Relaxed crystal structures

Ce2Ag8Al9 (R-3m), relaxed in PBE:
{"group": "R-3m", "cell": {"a": 9.514, "c": 13.435}, "sites": [["Ce", "6c", 0, 0, 0.3458], ["Ag", "6c", 0, 0, 0.1098], ["Ag", "18f", 0.3065, 0, 0], ["Al", "9d", 0.5, 0, 0.5], ["Al", "18h", 0.4969, 0.5031, 0.1571]]}
